Sr2MgCl4I2 (I4/mmm)

Sr2MgCl4I2 was derived from Ba2CuCl4I2 (I4/mmm; itself a randomly generated crystal) by replacing Cu by Mg, then replacing Ba by Sr.

Method
Quantum ESPRESSO relaxed the cell in PBEsol, with GBRV 1.5 ultrasoft PBEsol pseudopotentials, cutoffs of 40 Ry for the orbitals and 320 Ry for the density, and Gaussian smearing of 0.02 eV. That geometry also served for the hybrid HSE06@PBE (GPAW). A copy was also relaxed with the machine-learned potential SevenNet-0.

Computing times, on virtual CPUs of a shared server
Method | k-points | One run
PBEsol (Quantum ESPRESSO) | 5×5×5 | 3.5 min on 2 CPUs
HSE06@PBE (GPAW) | 3×3×3 | not given
SevenNet-0 | n/a | under 1 s on 1 CPU
One run is the wall time to compute the 9-atom cell from scratch, at fixed geometry with those k-points, plus any analysis of its bands, orbitals and charges, which differs between methods.

A machine-learned potential finds that this structure, once disturbed, distorts and gains at least 61 meV per atom. Spin-orbit coupling is left out of the properties listed below, though the crystal holds I. The formation energy's elemental references include the I2 molecule.

Structure
{"space_group": "I4/mmm (No. 139)", "abc_angstrom": [7.9, 7.9, 9.662], "angles": [90, 90, 90], "sites": [["Cl", "8j", 0.1943, 0.5, 0], ["Mg", "2b", 0, 0, 0.5], ["I", "4e", 0, 0, 0.2005], ["Sr", "4d", 0, 0.5, 0.25]]}

Sr has 4 Cl at 2.86 Å; Mg has 4 Cl at 2.42 and 2 I at 2.89 Å.

Properties
Property | PBEsol | HSE06@PBE | SevenNet-0
Band gap (eV) | 3.14 | 4.20 | n/a
Formation energy (eV/atom) | −2.007 | n/a | −2.022
Volume per atom (Å³) | 33.50 | n/a | 35.46

In PBEsol the gap is nearly direct; the valence edge is mainly I p.

Stability
At 0 K, SevenNet-0 finds it unstable, with imaginary vibration at the zone centre (down to 57i cm⁻¹).